Relaxed structures: Pnma ScAlO3(001) on P-3m1 Hf2N2S(01-11)

2 cells of ScAlO3(001) on 3 of Hf2N2S(01-11), with [1-10] along [10-1-1]; the film is strained by +2.5% and −1.1% in the plane and −0.2% along its normal. The learned potential PET-MAD placed the film on the substrate, for up to three pairs of terminations. DFT then relaxed up to 6 Å on each side of the interface, with the rest of the substrate held and the rest of the film rigid, and the same atoms of each slab alone.

The interface (32 Al, 48 Hf, 48 N, 96 O, 24 S and 32 Sc atoms), relaxed in r2SCAN+rVV10:
280
Lattice="5.3562 7.1024 0 -5.3562 7.1024 0 0 0 56" pbc="T T F"
N -3.577 5.533 7.331
N -0.006 5.532 7.331
N 3.565 5.533 7.331
S 0.005 2.263 7.959
Hf -1.791 4.668 8.005
Hf 1.78 4.668 8.005
S -1.781 9.365 7.959
S 1.79 9.365 7.959
Hf -0.005 11.771 8.005
Hf -3.578 7.328 8.349
Hf -0.007 7.328 8.349
Hf 3.564 7.328 8.349
N -1.791 6.498 9.082
N 1.78 6.498 9.082
N -0.006 13.6 9.082
N -1.784 3.997 10.023
N 1.787 3.997 10.023
N 0.001 11.1 10.023
Hf 0 3.123 10.749
Hf -1.785 10.225 10.749
Hf 1.786 10.225 10.749
S -3.572 8.099 10.938
S -0.002 8.099 10.938
S 3.569 8.099 10.938
Hf -1.785 5.913 11.065
Hf 1.786 5.913 11.065
Hf 0.001 13.015 11.065
N -3.57 5.053 11.741
N 0.001 5.053 11.741
N 3.571 5.053 11.741
N 0 2.631 12.845
N -1.785 9.734 12.845
N 1.785 9.734 12.845
Hf -3.571 8.884 13.579
Hf 0 8.884 13.579
Hf 3.571 8.884 13.579
S -1.785 6.732 13.684
S 1.785 6.732 13.684
S 0 13.835 13.684
Hf 0 4.58 13.788
Hf -1.785 11.683 13.788
Hf 1.785 11.683 13.788
N -1.785 3.731 14.522
N 1.785 3.731 14.522
N 0 10.833 14.522
N -3.571 8.387 15.629
N 0 8.387 15.629
N 3.571 8.387 15.629
Hf 0 0.436 16.363
Hf -1.785 7.538 16.363
Hf 1.785 7.538 16.363
S -3.571 5.386 16.468
S 0 5.386 16.468
S 3.571 5.386 16.468
Hf -1.785 3.234 16.572
Hf 1.785 3.234 16.572
Hf 0 10.336 16.572
N 0 2.384 17.306
N -1.785 9.487 17.306
N 1.785 9.487 17.306
N -1.785 7.041 18.413
N 1.785 7.041 18.413
N 0 14.143 18.413
Hf -3.571 6.191 19.147
Hf 0 6.191 19.147
Hf 3.571 6.191 19.147
S -1.785 4.039 19.251
S 1.785 4.039 19.251
S 0 11.142 19.251
Hf 0 1.887 19.356
Hf -1.785 8.99 19.356
Hf 1.785 8.99 19.356
N -3.571 8.14 20.09
N 0 8.14 20.09
N 3.571 8.14 20.09
N -3.571 5.694 21.197
N 0 5.694 21.197
N 3.571 5.694 21.197
Hf -1.785 4.845 21.931
Hf 1.785 4.845 21.931
Hf 0 11.947 21.931
S 0 2.693 22.035
S -1.785 9.795 22.035
S 1.785 9.795 22.035
Hf -3.571 7.643 22.14
Hf 0 7.643 22.14
Hf 3.571 7.643 22.14
N -1.785 6.794 22.874
N 1.785 6.794 22.874
N 0 13.896 22.874
N -1.709 4.377 23.991
N 1.717 4.356 23.991
N 0.004 11.43 23.967
Hf 1.798 10.641 24.643
Hf -1.807 10.558 24.669
Hf 0.014 3.522 24.818
S -0.003 8.373 24.839
S -3.579 8.461 24.847
S 3.577 8.509 24.773
Hf -1.733 6.291 24.929
Hf 0.003 13.41 24.914
Hf 1.744 6.282 24.95
N 3.549 5.42 25.535
N -3.527 5.505 25.61
N -0.007 5.435 25.889
N 1.713 10.112 26.616
N -1.785 9.992 26.687
N -0.011 2.976 26.902
Hf 3.463 9.279 27.307
Hf 3.597 4.837 27.524
S 5.279 7.13 27.456
S 2.031 7.183 27.646
Hf -3.603 9.198 27.61
Hf 0.073 9.284 27.567
Hf -3.698 5.048 27.671
Hf -0.038 4.803 28.013
S -1.739 7.201 28.105
N -0.033 11.198 28.272
N 1.939 4.011 28.445
N -2.091 3.943 28.513
O 1.235 1.699 29.7
O 0.856 8.873 29.685
O 0.793 5.868 29.846
O -4.032 5.764 29.866
O -0.252 3.716 30.273
Sc 1.978 10.824 30.342
Sc 1.805 3.814 30.498
Sc 2.204 7.247 30.503
Sc -2.928 7.346 30.577
O 4.395 7.316 30.62
Al -0.418 1.954 30.717
Al -0.328 12.689 30.749
O -0.18 10.91 30.789
Al -0.448 9.118 30.938
Al -0.522 5.495 30.975
O -0.886 7.304 31.262
O 3.091 5.24 31.423
O 3.097 9.41 31.448
O -2.212 9.497 31.495
O -2.181 5.043 31.609
O 0.405 2.205 32.305
O 0.442 5.096 32.414
O 0.364 12.587 32.429
O 1.86 7.287 32.528
O 0.384 9.3 32.503
O -3.413 7.328 32.565
Sc -0.873 10.965 32.968
Sc -0.963 3.667 33.093
Al -3.21 5.544 33.144
Al 2.129 5.531 33.132
Al -3.176 9.097 33.125
Al 2.103 9.062 33.129
Sc -0.151 7.317 33.336
Sc -0.071 0.234 33.359
O 2.428 3.761 33.677
O 2.334 10.851 33.687
O 3.771 8.695 34.047
O -1.597 5.946 34.093
O 3.753 5.995 34.079
O -1.618 8.62 34.117
O 1.107 1.566 34.693
O -4.23 5.981 34.732
O 1.121 5.961 34.713
O 1.14 8.637 34.747
O -0.299 3.761 35.03
O -0.299 10.863 35.03
Sc -2.828 7.312 35.518
Sc 2.528 7.312 35.518
Al -0.539 1.986 35.61
Al -0.537 5.536 35.61
Al -0.539 9.088 35.61
Al -0.537 12.639 35.61
Sc 1.752 3.761 35.704
Sc 1.752 10.863 35.704
O -0.776 7.312 36.189
O 4.58 7.312 36.189
O -2.2 5.118 36.532
O 3.156 5.118 36.532
O -2.202 9.506 36.532
O 3.154 9.506 36.532
O 0.477 2.404 37.147
O 0.479 5.118 37.146
O 0.477 9.507 37.147
O 0.479 12.22 37.146
O -3.454 7.312 37.491
O 1.902 7.312 37.491
Sc -0.926 3.762 37.978
Sc -0.926 10.864 37.978
Al -3.216 5.536 38.069
Al 2.14 5.536 38.069
Al -3.217 9.088 38.07
Al 2.139 9.088 38.07
Sc -0.15 0.21 38.159
Sc -0.15 7.312 38.159
O 2.378 3.76 38.648
O 2.378 10.863 38.648
O -1.553 5.955 38.991
O 3.804 5.954 38.991
O -1.554 8.668 38.991
O 3.802 8.668 38.991
O 1.122 1.565 39.604
O -4.232 5.955 39.605
O 1.124 5.955 39.605
O 1.122 8.667 39.604
O -0.299 3.761 39.946
O -0.299 10.863 39.946
Sc -2.828 7.312 40.434
Sc 2.528 7.312 40.434
Al -0.539 1.986 40.526
Al -0.537 5.536 40.526
Al -0.539 9.088 40.526
Al -0.537 12.639 40.526
Sc 1.752 3.761 40.62
Sc 1.752 10.863 40.62
O -0.776 7.312 41.105
O 4.58 7.312 41.105
O -2.2 5.118 41.448
O 3.156 5.118 41.448
O -2.202 9.506 41.448
O 3.154 9.506 41.448
O 0.477 2.404 42.062
O 0.479 5.118 42.062
O 0.477 9.507 42.062
O 0.479 12.22 42.062
O -3.454 7.312 42.407
O 1.902 7.312 42.407
Sc -0.926 3.762 42.894
Sc -0.926 10.864 42.894
Al -3.216 5.536 42.985
Al 2.14 5.536 42.985
Al -3.217 9.088 42.986
Al 2.139 9.088 42.986
Sc -0.15 0.21 43.075
Sc -0.15 7.312 43.075
O 2.378 3.76 43.564
O 2.378 10.863 43.564
O -1.564 5.984 43.902
O 3.792 5.984 43.902
O -1.565 8.64 43.902
O 3.792 8.639 43.902
O 1.103 1.536 44.504
O -4.254 5.985 44.502
O 1.102 5.985 44.502
O 1.102 8.639 44.504
O -0.295 3.761 44.863
O -0.295 10.864 44.863
Sc -2.779 7.31 45.254
Sc 2.578 7.31 45.254
Al -0.511 1.989 45.458
Al -0.51 5.534 45.459
Al -0.511 9.091 45.458
Al -0.51 12.636 45.459
Sc 1.738 3.76 45.59
Sc 1.738 10.862 45.59
O -0.783 7.312 46.037
O 4.573 7.312 46.037
O -2.216 5.203 46.265
O 3.14 5.203 46.265
O -2.214 9.423 46.268
O 3.142 9.423 46.268
O 0.555 2.407 46.986
O 0.558 5.113 46.983
O 0.555 9.509 46.986
O 0.558 12.215 46.983
Al -3.063 5.51 47.864
Al 2.293 5.51 47.864
O -3.594 7.313 47.894
O 1.763 7.313 47.894
Al -3.064 9.114 47.865
Al 2.292 9.114 47.865
Sc -0.895 3.762 47.972
Sc -0.376 7.316 48.028
Sc 4.98 7.316 48.028
Sc -0.895 10.864 47.972
O 2.344 3.762 48.388
O 2.344 10.864 48.388
O -1.401 5.725 48.692
O 3.955 5.725 48.692
O -1.403 8.901 48.695
O 3.954 8.901 48.695

The strained slab of Pnma ScAlO3(001) alone (32 Al, 96 O and 32 Sc atoms), relaxed in r2SCAN+rVV10:
160
Lattice="5.3562 7.1024 0 -5.3562 7.1024 0 0 0 32" pbc="T T F"
O 1.274 1.801 6.62
O -4.083 5.738 6.62
O 1.278 5.74 6.622
O 1.275 8.905 6.619
O -0.319 3.771 6.921
O -0.325 10.871 6.919
Sc 1.783 3.77 7.32
Sc -3.041 7.32 7.268
Sc 2.318 7.325 7.269
Sc 1.778 10.873 7.325
Al -0.375 2.021 7.449
Al -0.374 5.522 7.447
O -0.899 7.321 7.441
Al -0.377 9.121 7.446
Al -0.377 12.622 7.449
O 4.461 7.321 7.453
O -2.113 5.125 8.312
O 3.244 5.123 8.313
O -2.114 9.516 8.312
O 3.243 9.517 8.311
O 0.474 2.34 9.041
O 0.473 5.204 9.042
O 0.474 9.44 9.039
O 0.476 12.298 9.04
O -3.461 7.32 9.26
O 1.898 7.321 9.261
Sc -0.932 3.771 9.716
Sc -0.933 10.87 9.717
Al -3.182 5.54 9.836
Al 2.176 5.54 9.836
Al -3.182 9.101 9.837
Al 2.175 9.101 9.837
Sc -0.091 0.219 10.041
Sc -0.089 7.32 10.044
O 2.397 3.769 10.438
O 2.398 10.872 10.438
O -1.564 5.992 10.789
O 3.792 5.992 10.788
O 3.792 8.65 10.789
O -1.564 8.65 10.788
O 1.124 1.547 11.397
O -4.232 5.991 11.396
O 1.125 5.992 11.397
O 1.124 8.649 11.397
O -0.288 3.769 11.734
O -0.288 10.872 11.734
Sc -2.818 7.32 12.221
Sc 2.539 7.32 12.221
Al -0.528 1.995 12.313
Al -0.526 5.545 12.313
Al -0.528 9.097 12.313
Al -0.526 12.647 12.313
Sc 1.763 3.77 12.407
Sc 1.763 10.872 12.407
O -0.765 7.321 12.892
O 4.591 7.321 12.892
O -2.19 5.127 13.235
O 3.166 5.127 13.235
O -2.191 9.515 13.235
O 3.165 9.515 13.235
O 0.488 2.413 13.85
O 0.489 5.126 13.849
O 0.488 9.515 13.85
O 0.49 12.229 13.849
O -3.444 7.32 14.194
O 1.912 7.32 14.194
Sc -0.915 3.771 14.681
Sc -0.915 10.873 14.681
Al -3.206 5.544 14.772
Al 2.15 5.544 14.772
Al -3.207 9.097 14.773
Al 2.15 9.097 14.773
Sc -0.139 0.219 14.862
Sc -0.139 7.321 14.862
O 2.388 3.769 15.351
O 2.388 10.871 15.351
O -1.542 5.963 15.694
O 3.814 5.963 15.694
O -1.544 8.677 15.694
O 3.812 8.677 15.694
O 1.132 1.573 16.307
O -4.222 5.964 16.308
O 1.135 5.964 16.308
O 1.133 8.676 16.307
O -0.288 3.769 16.649
O -0.288 10.872 16.649
Sc -2.818 7.32 17.137
Sc 2.539 7.32 17.137
Al -0.528 1.995 17.229
Al -0.526 5.545 17.229
Al -0.528 9.097 17.229
Al -0.526 12.647 17.229
Sc 1.763 3.77 17.323
Sc 1.763 10.872 17.323
O -0.765 7.321 17.808
O 4.591 7.321 17.808
O -2.19 5.127 18.151
O 3.166 5.127 18.151
O -2.191 9.515 18.151
O 3.165 9.515 18.151
O 0.488 2.413 18.765
O 0.489 5.126 18.765
O 0.488 9.515 18.765
O 0.49 12.229 18.765
O -3.444 7.32 19.11
O 1.912 7.32 19.11
Sc -0.915 3.771 19.597
Sc -0.915 10.873 19.597
Al -3.206 5.544 19.688
Al 2.15 5.544 19.688
Al -3.207 9.097 19.689
Al 2.15 9.097 19.689
Sc -0.139 0.219 19.778
Sc -0.139 7.321 19.778
O 2.388 3.769 20.267
O 2.388 10.871 20.267
O -1.553 5.993 20.605
O 3.803 5.993 20.605
O -1.554 8.648 20.605
O 3.802 8.648 20.605
O 1.113 1.545 21.207
O -4.243 5.994 21.205
O 1.113 5.994 21.205
O 1.113 8.647 21.207
O -0.285 3.77 21.566
O -0.285 10.872 21.566
Sc -2.768 7.318 21.957
Sc 2.588 7.318 21.957
Al -0.501 1.998 22.161
Al -0.499 5.542 22.162
Al -0.501 9.1 22.161
Al -0.499 12.645 22.162
Sc 1.749 3.768 22.293
Sc 1.749 10.871 22.293
O -0.772 7.321 22.74
O 4.584 7.321 22.74
O -2.206 5.211 22.968
O 3.151 5.211 22.968
O -2.204 9.431 22.971
O 3.153 9.431 22.971
O 0.566 2.416 23.689
O 0.569 5.122 23.686
O 0.566 9.518 23.689
O 0.569 12.224 23.686
Al -3.053 5.519 24.567
Al 2.303 5.519 24.567
O -3.583 7.321 24.597
O 1.773 7.321 24.597
Al -3.053 9.123 24.569
Al 2.303 9.123 24.569
Sc -0.884 3.77 24.675
Sc -0.365 7.324 24.731
Sc 4.991 7.324 24.731
Sc -0.884 10.873 24.675
O 2.355 3.77 25.091
O 2.355 10.873 25.091
O -1.39 5.733 25.395
O 3.966 5.733 25.395
O -1.392 8.91 25.398
O 3.964 8.91 25.398
